Relaxed structures from a DFT study of these cases:
- N on O's site with added H near the interface of amorphous HfO2 on amorphous In3GaZn2O8
- N on O's site near the interface of amorphous HfO2 on amorphous In3GaZn2O8

They can include metastable forms and reference structures, such as a clean host or a free molecule. Learned potentials proposed many of the starting structures, and made any amorphous part.

A periodic cell (Ga10HHf40In30NO159Zn20, charge +2), relaxed in HSE06:
261
Lattice="11 0 0 0 11 0 0 0 26.6804" pbc="T T T"
O 5.179 3.362 0.018
O 4.249 5.843 0.335
In 1.614 9.264 0.273
O 4.954 10.992 0.518
Ga 0.747 4.09 0.725
O 3.364 8.306 0.711
In 9.559 1.842 0.923
O 10.396 5.438 0.865
Zn 4.916 1.803 1.117
O 0.233 7.805 1.133
O 6.975 5.435 1.379
O 7.415 9.669 1.438
Zn 6.848 7.532 1.577
In 9.558 9.389 1.807
O 0.48 2.631 1.902
O 0.607 10.224 1.885
In 1.764 0.963 1.951
Zn 5.689 4.135 1.995
O 1.841 5.049 1.985
In 4.654 9.527 1.97
In 3.56 6.55 2.124
O 8.723 7.435 2.243
Zn 7.131 0.423 2.26
O 9.17 0.425 2.42
In 8.767 5.234 2.351
Ga 0.615 6.446 2.377
O 3.42 2.141 2.454
O 6.311 2.289 2.459
O 9.025 3.19 2.783
O 5.238 7.661 2.79
O 2.958 10.445 2.997
O 1.979 7.369 3.245
Zn 2.954 3.833 3.269
O 4.547 5.005 3.342
O 5.629 10.695 3.451
O 10.483 5.751 3.639
In 1.391 9.251 3.726
Zn 4.139 0.871 3.843
In 10.854 3.529 3.949
Zn 7.497 2.486 3.951
O 10.219 9.203 3.977
O 0.536 1.417 4.317
O 7.832 5.547 4.3
In 9.812 0.264 4.425
In 9.056 7.399 4.461
In 5.739 6.452 4.623
O 7.773 0.619 4.802
O 1.851 3.818 4.903
O 7.105 8.053 4.862
In 6.469 9.91 5.208
O 3.596 1.42 5.566
O 9.817 3.776 5.719
O 3.834 6.838 5.662
O 1.861 9.114 5.749
O 7.112 3.015 5.782
Ga 8.057 4.617 5.929
In 1.652 1.878 6.018
In 2.674 5.225 6.277
O 4.677 9.716 6.332
O 6.266 5.434 6.394
H 1.577 9.866 6.358
O 9.854 0.298 6.521
O 9.627 7.745 6.452
Ga 3.393 8.381 6.55
In 7.796 1.267 6.903
Ga 4.19 0.396 6.996
Zn 5.538 3.427 6.96
Zn 9.381 9.512 7.061
O 7.449 10.112 7.125
O 1.438 0.062 7.277
O 1.052 5.607 7.421
O 5.679 1.385 7.458
O 3.82 4.098 7.54
In 10.609 4.107 7.674
O 8.688 5.185 7.655
O 0.948 2.509 7.899
Ga 9.138 6.93 7.982
N 2.642 0.244 8.101
O 9.038 2.361 8.171
Zn 6.319 6.035 8.169
O 2.957 8.065 8.297
In 10.596 0.833 8.417
O 7.55 7.537 8.793
O 6.299 3.967 8.863
Zn 1.559 6.763 8.914
O 9.904 9.79 8.979
In 6.89 9.604 9.05
O 10.467 6.933 9.277
Zn 2.304 1.845 9.367
Zn 5.635 1.282 9.468
O 7.438 0.586 9.63
In 8.136 3.594 9.633
In 4.307 4.388 9.599
In 2.875 9.732 9.641
O 4.976 10.343 9.657
O 10.185 4.249 9.806
O 4.15 2.353 9.947
O 5.332 6.338 9.854
O 2.671 5.669 10.243
Ga 10.534 8.684 10.288
O 10.476 1.078 10.465
O 1.359 8.27 10.532
Ga 9.896 5.89 10.8
O 2.395 0.365 10.885
In 7.066 7.034 10.996
O 1.733 2.924 11.109
O 6.744 9.054 11.138
O 8.107 5.276 11.15
In 3.883 7.074 11.193
In 8.581 0.643 11.297
O 9.228 7.683 11.306
In 10.69 2.973 11.497
O 8.52 2.718 11.582
O 3.667 9.033 11.624
Ga 5.257 10.073 11.637
Zn 0.802 0.343 11.883
In 3.643 1.862 11.957
O 4.102 4.062 12.059
In 2.076 4.731 12.095
O 10.812 9.665 12.069
O 5.542 0.863 12.222
O 10.939 5.198 12.166
O 5.518 6.701 12.563
In 1.408 8.34 12.729
Zn 8.102 4.146 12.878
O 8.156 10.698 13.03
O 10.838 1.528 13.109
O 2.636 6.588 13.082
In 9.195 8.783 13.127
Ga 5.052 5.042 13.26
O 2.693 1.007 13.605
O 5.284 9.833 13.668
O 6.448 4.013 13.776
O 10.79 7.461 13.792
O 1.289 3.903 13.927
Zn 5.936 8.011 14.017
O 7.797 7.702 14.076
Hf 6.41 0.423 14.246
Hf 0.015 5.549 14.35
O 9.247 4.543 14.377
Zn 3.434 10.348 14.355
O 2.296 8.749 14.602
Zn 9.828 0.713 14.708
Hf 1.231 2.01 14.681
O 4.359 5.287 14.965
O 5.23 1.908 15.089
Hf 3.164 6.993 15.33
O 0.531 10.923 15.341
O 8.111 0.433 15.395
Zn 8.318 6.706 15.586
O 10.482 2.415 15.65
O 4.923 7.964 15.669
Hf 5.851 3.88 15.769
O 1.52 5.893 15.787
O 2.484 2.367 16.227
O 10.037 5.932 16.211
O 5.883 10.755 16.178
O 3.142 10.699 16.292
O 7.512 2.79 16.366
Hf 9.286 3.844 16.418
O 6.97 5.441 16.367
Hf 1.392 9.725 16.677
Hf 4.36 1.202 16.849
O 7.659 7.931 17.052
O 2.488 7.825 17.213
Hf 5.832 8.929 17.21
Hf 7.809 0.913 17.325
O 4.699 3.377 17.329
O 10.809 8.279 17.359
O 0.156 4.107 17.578
Hf 0.667 6.408 17.615
O 9.493 10.681 17.658
Hf 2.028 3.308 17.904
O 9.268 2.081 18.224
O 8.654 4.653 18.192
O 5.962 1.264 18.319
Hf 7.096 6.01 18.342
Hf 9.06 8.804 18.332
O 5.326 7.384 18.427
O 4.516 9.894 18.524
O 7.242 10.021 18.514
O 1.305 10.667 18.459
O 3.383 1.887 18.672
O 2.201 5.182 18.685
O 0.916 2.13 19.116
Hf 10.505 0.565 19.218
O 5.999 4.799 19.325
Hf 5.252 2.989 19.444
Hf 10.063 3.68 19.421
Hf 3.656 8.148 19.413
O 10.705 5.882 19.48
O 8.362 7.184 19.485
O 1.537 7.727 19.73
O 10.036 9.486 19.985
Hf 5.911 10.706 20.025
Hf 2.518 0.677 20.085
O 6.84 2.429 20.499
Hf 1.544 5.78 20.602
O 4.528 1.033 20.725
O 9.847 1.941 20.682
O 8.729 4.501 20.726
O 3.642 6.555 20.659
O 2.735 9.716 20.739
O 5.087 9.029 20.903
O 0.655 0.186 20.99
O 0.498 3.992 21.011
Hf 9.31 6.344 21.124
O 4.319 3.679 21.16
Hf 0.723 9.075 21.169
O 7.337 10.648 21.374
O 2.314 1.926 21.71
O 0.123 6.98 21.855
Hf 7.478 3.49 21.979
Hf 0.334 2.141 22.052
O 8.039 7.603 22.079
Hf 4.39 5.476 22.235
O 6.404 5.208 22.377
O 2.258 5.6 22.507
Hf 3.915 9.139 22.59
Hf 8.213 9.514 22.64
Hf 4.152 2.149 22.665
O 1.976 8.553 22.803
O 10.228 9.396 22.783
O 4.183 0.038 23.12
O 8.832 5.369 23.08
O 6.191 2.352 23.248
O 8.892 2.603 23.248
O 4.817 7.368 23.259
O 0.604 0.665 23.717
O 4.051 4.04 23.665
O 0.42 3.231 23.796
Hf 7.221 6.604 23.764
Hf 1.374 6.853 23.76
O 7.251 8.653 24.235
O 8.607 10.892 24.237
Hf 9.705 4.168 24.489
Hf 7.529 1.674 24.645
O 3.214 1.837 24.596
Hf 10.5 10.253 24.666
O 10.931 5.899 24.824
O 3.722 9.187 24.826
O 6.102 0.2 24.95
O 5.73 5.816 25.005
O 2.807 6.288 25.01
O 0.567 8.481 25.224
Hf 4.087 0.097 25.258
Hf 1.155 1.897 25.26
O 7.997 3.506 25.436
O 8.39 6.305 25.491
Hf 3.806 4.379 25.626
Hf 4.473 7.41 25.604
Hf 7.273 9.871 26.057
O 10.801 0.579 26.171
O 10.547 3.134 26.18
Zn 6.87 4.826 26.245
Hf 10.083 7.091 26.216
O 9.265 9.085 26.22
O 2.103 3.548 26.268
O 2.318 0.299 26.501
O 7.91 0.963 26.596
O 6.017 8.303 26.568

A periodic cell (Ga10HHf40In30NO159Zn20, charge +1, net moment 1 μB), relaxed in HSE06:
261
Lattice="11 0 0 0 11 0 0 0 26.6804" pbc="T T T"
O 4.299 5.793 0.337
In 1.705 9.265 0.267
O 5.02 0.035 0.551
Ga 0.815 4.097 0.719
O 3.455 8.297 0.741
In 9.617 1.836 0.937
O 10.501 5.414 0.911
Zn 4.997 1.892 1.099
O 0.395 7.795 1.116
O 6.973 5.343 1.429
Zn 6.892 7.445 1.431
O 7.425 9.655 1.462
O 8.852 7.362 1.608
In 9.601 9.414 1.8
O 0.539 2.636 1.875
O 0.684 10.209 1.92
In 1.826 0.963 1.983
O 1.907 5.027 2.025
In 4.818 9.525 1.974
In 3.645 6.53 2.119
Zn 7.192 0.435 2.209
In 8.844 5.293 2.308
O 3.496 2.167 2.438
Zn 5.881 4.129 2.395
Ga 0.71 6.461 2.375
O 9.213 0.426 2.484
O 6.356 2.277 2.549
O 9.078 3.232 2.734
O 5.358 7.631 2.775
O 3.093 10.428 2.954
Zn 2.989 3.823 3.302
O 2.089 7.335 3.276
O 4.57 5.027 3.459
O 5.781 10.715 3.537
O 10.512 5.878 3.647
In 1.536 9.239 3.715
Zn 4.244 0.875 3.791
In 10.908 3.512 3.876
O 10.254 9.102 3.901
Zn 7.712 2.404 3.968
O 0.61 1.382 4.138
O 7.922 5.635 4.25
In 9.96 0.152 4.519
In 5.778 6.573 4.655
In 9.224 7.384 4.65
O 1.834 3.803 4.905
O 7.269 8.099 4.857
O 8.025 0.681 4.976
In 6.651 9.948 5.303
O 3.471 1.37 5.46
O 9.86 3.68 5.641
O 7.103 3.086 5.711
O 3.85 6.874 5.687
O 1.841 9.168 5.758
In 1.517 1.779 5.949
Ga 8.116 4.646 5.853
In 2.638 5.263 6.251
O 4.719 9.715 6.266
O 6.331 5.509 6.35
O 10.812 0.137 6.468
O 9.871 7.92 6.535
Ga 3.367 8.434 6.531
Ga 4.253 0.42 6.821
Zn 5.538 3.596 6.882
Zn 0.271 9.19 6.907
In 7.635 1.412 6.997
O 7.436 10.345 7.205
O 5.551 1.554 7.38
H 1.955 10.819 7.392
O 3.839 4.208 7.503
O 8.831 5.298 7.452
O 1.038 5.507 7.476
In 10.582 3.992 7.683
O 1.002 2.273 7.899
Ga 9.163 7.034 7.939
N 2.766 0.079 7.955
O 9.156 2.298 8.043
Zn 6.376 6.042 8.174
O 2.869 8.09 8.277
In 10.356 0.561 8.521
O 7.553 7.529 8.743
O 6.35 4.069 8.8
O 0.46 9.725 8.825
Zn 1.498 6.712 8.979
In 7.044 9.621 9.089
O 10.435 7.002 9.28
Zn 5.439 1.293 9.407
Zn 2.088 1.974 9.486
In 4.322 4.438 9.557
O 5.08 10.373 9.611
O 7.324 1.289 9.668
In 8.047 3.364 9.74
In 2.59 9.671 9.684
O 9.041 10.044 9.719
O 10.061 4.223 9.785
O 5.287 6.385 9.843
O 3.993 2.421 9.893
Ga 10.486 8.793 10.245
O 2.668 5.636 10.251
O 10.467 1.2 10.478
O 1.348 8.056 10.706
O 2.321 0.432 10.768
Ga 9.82 5.892 10.777
In 7.021 7.021 11.001
In 8.541 0.583 11.214
O 1.655 2.952 11.2
O 8.035 5.244 11.16
In 3.809 7.127 11.179
O 6.69 9.034 11.182
O 9.185 7.648 11.311
In 10.615 3.017 11.603
O 3.623 9.107 11.56
Ga 5.217 10.103 11.563
O 8.528 2.689 11.751
Zn 0.755 0.373 11.868
In 3.61 1.898 11.955
O 4.059 4.052 12.102
In 2.044 4.767 12.122
O 10.805 9.671 12.068
O 5.465 0.874 12.219
O 10.889 5.215 12.16
O 5.438 6.718 12.562
In 1.31 8.301 12.8
Zn 8.053 4.184 12.908
O 8.085 10.714 13.004
O 2.618 6.588 13.145
In 9.111 8.799 13.067
O 10.833 1.509 13.156
Ga 4.99 5.069 13.285
O 2.638 0.998 13.571
O 5.231 9.853 13.67
O 6.4 4.058 13.8
O 10.691 7.471 13.846
O 1.238 3.919 13.948
Zn 5.888 8.039 13.993
O 7.746 7.729 14.09
Hf 6.382 0.42 14.221
Zn 3.395 10.356 14.343
O 9.207 4.569 14.411
Hf 10.97 5.563 14.376
O 2.248 8.756 14.641
Zn 9.801 0.728 14.706
Hf 1.206 2.017 14.698
O 4.326 5.294 15.008
O 5.213 1.917 15.096
O 8.091 0.434 15.391
Hf 3.143 6.997 15.357
O 0.511 10.948 15.384
Zn 8.296 6.724 15.581
O 10.459 2.435 15.667
O 4.901 7.978 15.674
Hf 5.833 3.889 15.782
O 1.486 5.914 15.81
O 2.472 2.379 16.238
O 10.008 5.943 16.247
O 5.878 10.769 16.191
O 3.129 10.713 16.292
O 7.492 2.795 16.382
Hf 9.261 3.856 16.442
O 6.962 5.445 16.384
Hf 1.378 9.738 16.688
Hf 4.351 1.209 16.855
O 7.645 7.939 17.067
Hf 5.817 8.937 17.21
Hf 7.79 0.912 17.322
O 4.681 3.385 17.346
O 2.487 7.831 17.255
O 10.8 8.29 17.381
O 0.14 4.117 17.601
Hf 0.646 6.415 17.64
O 9.476 10.69 17.672
Hf 2.017 3.318 17.919
O 9.25 2.086 18.243
O 8.636 4.659 18.219
O 5.952 1.271 18.334
Hf 9.047 8.813 18.347
Hf 7.083 6.024 18.352
O 5.312 7.396 18.435
O 4.5 9.902 18.531
O 7.226 10.025 18.527
O 1.292 10.679 18.476
O 3.369 1.893 18.684
O 2.183 5.19 18.707
O 0.902 2.139 19.131
Hf 10.488 0.576 19.233
O 5.983 4.813 19.334
Hf 10.05 3.689 19.439
Hf 3.631 8.156 19.408
Hf 5.246 2.999 19.453
O 10.688 5.893 19.505
O 8.346 7.196 19.502
O 1.517 7.737 19.756
O 10.021 9.498 20.001
Hf 5.898 10.704 20.036
Hf 2.502 0.685 20.094
O 6.826 2.448 20.524
Hf 1.53 5.795 20.632
O 4.517 1.039 20.735
O 9.835 1.954 20.705
O 8.719 4.512 20.743
O 3.63 6.564 20.659
O 2.72 9.726 20.752
O 5.068 9.036 20.915
O 0.641 0.198 21.005
O 0.492 4.004 21.029
Hf 9.298 6.358 21.142
O 4.303 3.694 21.157
Hf 0.71 9.088 21.193
O 7.322 10.649 21.389
O 2.305 1.933 21.721
O 0.105 6.996 21.882
Hf 7.479 3.505 22.004
Hf 0.326 2.16 22.072
O 8.039 7.621 22.107
Hf 4.386 5.497 22.232
O 6.401 5.224 22.397
O 2.252 5.647 22.534
Hf 3.899 9.152 22.605
Hf 4.151 2.155 22.66
Hf 8.209 9.534 22.667
O 1.96 8.574 22.828
O 10.222 9.418 22.803
O 4.2 0.044 23.136
O 8.841 5.377 23.088
O 6.188 2.371 23.273
O 8.879 2.627 23.286
O 4.792 7.386 23.284
O 4.029 4.055 23.638
O 0.596 0.689 23.728
O 0.419 3.26 23.809
Hf 7.248 6.6 23.803
Hf 1.342 6.877 23.815
O 7.275 8.659 24.267
O 8.604 10.921 24.267
Hf 9.711 4.215 24.539
O 3.206 1.838 24.576
Hf 7.523 1.714 24.681
Hf 10.509 10.264 24.689
O 10.918 5.929 24.901
O 3.724 9.214 24.864
O 6.122 0.208 24.962
O 5.736 5.815 25.012
O 2.798 6.317 25.043
O 0.58 8.521 25.246
Hf 4.112 0.128 25.278
Hf 1.164 1.914 25.261
O 8.031 3.516 25.496
O 8.395 6.277 25.5
Hf 3.843 4.358 25.6
Hf 4.47 7.407 25.598
Hf 7.291 9.892 26.064
O 10.833 0.588 26.199
O 10.58 3.139 26.187
O 9.296 9.16 26.224
O 2.15 3.542 26.268
Zn 6.762 4.714 26.299
Hf 10.024 7.132 26.345
O 5.253 3.224 26.443
O 2.36 0.316 26.524
O 6.026 8.32 26.553
O 7.92 0.974 26.658

A periodic cell (Ga10HHf40In30NO159Zn20, charge +1, net moment 1 μB), relaxed in HSE06:
261
Lattice="11 0 0 0 11 0 0 0 26.6804" pbc="T T T"
O 4.348 5.793 0.328
In 1.725 9.249 0.256
O 5.036 0.044 0.539
O 3.481 8.298 0.729
Ga 0.847 4.078 0.757
O 10.526 5.401 0.925
In 9.661 1.829 0.955
Zn 5.049 1.903 1.093
O 0.418 7.797 1.125
O 7.041 5.336 1.42
Zn 6.92 7.425 1.42
O 7.449 9.66 1.453
O 8.876 7.362 1.588
In 9.619 9.408 1.789
In 1.917 0.951 1.923
O 0.607 2.596 1.922
O 0.705 10.229 1.894
O 1.952 5.069 1.975
In 4.847 9.532 1.96
In 3.666 6.538 2.107
Zn 7.218 0.449 2.182
In 8.901 5.272 2.341
O 3.558 2.172 2.423
Zn 5.925 4.145 2.386
Ga 0.74 6.46 2.397
O 9.239 0.42 2.479
O 6.441 2.306 2.494
O 9.173 3.217 2.785
O 5.386 7.641 2.759
O 3.112 10.423 2.954
Zn 3.03 3.829 3.283
O 2.119 7.363 3.279
O 4.617 5.042 3.429
O 5.798 10.74 3.497
O 10.508 5.961 3.659
In 1.516 9.257 3.674
Zn 4.244 0.877 3.824
O 10.271 9.118 3.898
Zn 7.739 2.433 3.955
In 10.997 3.387 3.999
O 7.907 5.626 4.241
O 0.654 1.319 4.335
In 9.944 0.149 4.511
In 5.803 6.561 4.624
In 9.244 7.388 4.647
O 1.848 3.998 4.774
O 7.295 8.099 4.849
O 8.015 0.694 4.951
In 6.675 9.956 5.25
O 3.499 1.394 5.474
O 3.851 6.88 5.647
O 7.072 3.093 5.688
O 9.819 3.702 5.663
Ga 8.098 4.649 5.849
O 1.825 9.227 5.755
In 1.533 1.174 6.248
In 2.583 5.268 6.221
O 4.757 9.738 6.184
O 6.316 5.507 6.338
Ga 3.407 8.495 6.339
O 10.631 0.034 6.537
O 9.883 7.886 6.549
Ga 4.278 0.423 6.848
Zn 5.492 3.603 6.851
Zn 0.254 9.177 6.945
In 7.622 1.422 6.955
O 7.393 10.361 7.187
O 5.559 1.593 7.406
O 3.833 4.293 7.495
O 8.78 5.288 7.48
O 1.016 5.509 7.519
In 10.546 3.96 7.682
N 2.691 0.093 7.811
Ga 9.127 7.024 7.939
O 0.862 2.263 7.956
O 9.076 2.296 8.084
Zn 6.385 6.032 8.155
O 3.108 8.049 8.206
H 3.895 7.57 8.53
In 10.315 0.555 8.575
O 7.519 7.548 8.741
O 6.307 4.118 8.851
O 0.476 9.675 8.858
Zn 1.343 6.548 9.125
In 7.022 9.673 9.08
O 10.367 6.991 9.314
Zn 5.385 1.316 9.409
Zn 2.011 2.047 9.486
In 4.289 4.466 9.542
In 2.599 9.791 9.585
O 5.021 10.385 9.595
O 7.263 1.254 9.725
In 7.999 3.344 9.75
O 5.14 6.54 9.732
O 9.031 10.044 9.714
O 10.006 4.229 9.814
O 3.937 2.451 9.882
Ga 10.46 8.781 10.246
O 2.639 5.597 10.284
O 10.41 1.196 10.523
O 2.281 0.481 10.74
O 1.394 7.988 10.666
Ga 9.733 5.885 10.813
In 6.944 7.057 10.948
In 8.497 0.58 11.248
O 1.601 2.958 11.234
O 7.942 5.27 11.17
In 3.705 7.153 11.232
O 6.661 9.075 11.164
O 9.133 7.658 11.319
O 3.565 9.158 11.523
In 10.561 3.023 11.629
Ga 5.174 10.121 11.555
O 8.475 2.703 11.772
Zn 0.736 0.379 11.871
In 3.573 1.904 11.944
O 10.809 9.646 12.033
O 4.029 4.049 12.122
O 5.427 0.883 12.228
In 2.012 4.748 12.166
O 10.842 5.226 12.178
O 5.391 6.724 12.528
In 1.286 8.302 12.785
Zn 8.009 4.206 12.919
O 8.076 10.696 13.034
O 2.585 6.589 13.145
In 9.089 8.786 13.074
O 10.795 1.497 13.167
Ga 4.962 5.078 13.29
O 2.594 0.994 13.556
O 5.199 9.848 13.657
O 6.367 4.075 13.821
O 10.668 7.488 13.848
O 1.19 3.918 13.973
Zn 5.862 8.04 13.984
O 7.714 7.72 14.094
Hf 6.347 0.417 14.234
Zn 3.364 10.361 14.335
O 9.175 4.574 14.421
Hf 10.937 5.576 14.386
O 2.23 8.755 14.626
Zn 9.766 0.716 14.713
Hf 1.168 2.004 14.71
O 4.297 5.309 15.012
O 5.193 1.92 15.108
O 8.054 0.448 15.405
Hf 3.122 7.014 15.37
O 0.483 10.942 15.387
Zn 8.265 6.723 15.589
O 10.423 2.423 15.675
O 4.889 7.98 15.673
Hf 5.804 3.898 15.799
O 1.462 5.926 15.805
O 2.448 2.366 16.236
O 5.837 10.756 16.179
O 9.986 5.949 16.252
O 3.103 10.71 16.286
O 7.466 2.81 16.401
Hf 9.242 3.858 16.448
O 6.933 5.453 16.398
Hf 1.355 9.739 16.698
Hf 4.326 1.199 16.859
O 7.637 7.944 17.073
O 2.469 7.838 17.249
Hf 5.808 8.936 17.21
Hf 7.782 0.927 17.336
O 4.632 3.396 17.352
O 10.788 8.292 17.388
O 0.139 4.122 17.592
Hf 0.635 6.413 17.644
O 9.47 10.698 17.679
Hf 2.022 3.322 17.916
O 9.241 2.095 18.249
O 8.635 4.668 18.221
O 5.937 1.276 18.327
Hf 7.079 6.028 18.364
O 5.305 7.398 18.438
Hf 9.038 8.82 18.355
O 4.493 9.907 18.529
O 7.216 10.036 18.523
O 1.282 10.684 18.48
O 3.357 1.885 18.685
O 2.178 5.197 18.703
O 0.895 2.151 19.129
Hf 10.483 0.582 19.239
O 5.976 4.809 19.33
Hf 10.058 3.694 19.439
Hf 3.634 8.162 19.422
Hf 5.237 2.998 19.458
O 10.691 5.894 19.507
O 8.349 7.2 19.506
O 1.523 7.741 19.76
O 10.019 9.503 20.006
Hf 5.893 10.707 20.038
Hf 2.496 0.691 20.105
O 6.824 2.444 20.519
Hf 1.539 5.798 20.637
O 4.515 1.046 20.733
O 9.832 1.962 20.708
O 8.719 4.514 20.735
O 3.637 6.562 20.661
O 2.719 9.734 20.757
O 5.066 9.035 20.91
O 0.636 0.204 21.008
O 0.492 4.01 21.035
Hf 9.31 6.354 21.144
O 4.303 3.695 21.159
Hf 0.712 9.089 21.198
O 7.321 10.64 21.386
O 2.305 1.938 21.728
O 0.117 6.995 21.882
Hf 7.494 3.493 22
Hf 0.322 2.164 22.082
O 8.055 7.619 22.104
Hf 4.401 5.499 22.238
O 6.42 5.216 22.393
O 2.265 5.645 22.537
Hf 3.904 9.153 22.611
Hf 4.161 2.158 22.663
Hf 8.221 9.532 22.666
O 1.968 8.574 22.829
O 10.234 9.414 22.802
O 4.221 0.046 23.129
O 8.87 5.37 23.083
O 6.203 2.368 23.271
O 8.901 2.624 23.285
O 4.797 7.386 23.277
O 4.045 4.057 23.643
O 0.606 0.691 23.722
O 0.433 3.262 23.82
Hf 7.28 6.591 23.801
Hf 1.359 6.874 23.824
O 7.295 8.65 24.264
O 8.624 10.918 24.261
O 3.22 1.834 24.569
Hf 9.728 4.222 24.554
Hf 7.544 1.712 24.683
Hf 10.527 10.259 24.688
O 10.946 5.921 24.913
O 3.748 9.216 24.856
O 6.149 0.203 24.955
O 5.768 5.82 24.999
O 2.82 6.316 25.048
O 0.602 8.515 25.243
Hf 4.139 0.129 25.27
Hf 1.18 1.915 25.258
O 8.053 3.513 25.496
O 8.43 6.258 25.49
Hf 3.857 4.356 25.608
Hf 4.501 7.406 25.59
Hf 7.319 9.888 26.06
O 10.857 0.585 26.192
O 10.609 3.136 26.213
O 9.32 9.154 26.214
O 2.177 3.518 26.286
Zn 6.782 4.713 26.296
O 5.283 3.218 26.411
Hf 10.045 7.119 26.364
O 2.384 0.303 26.508
O 6.051 8.32 26.55
O 7.956 0.971 26.654
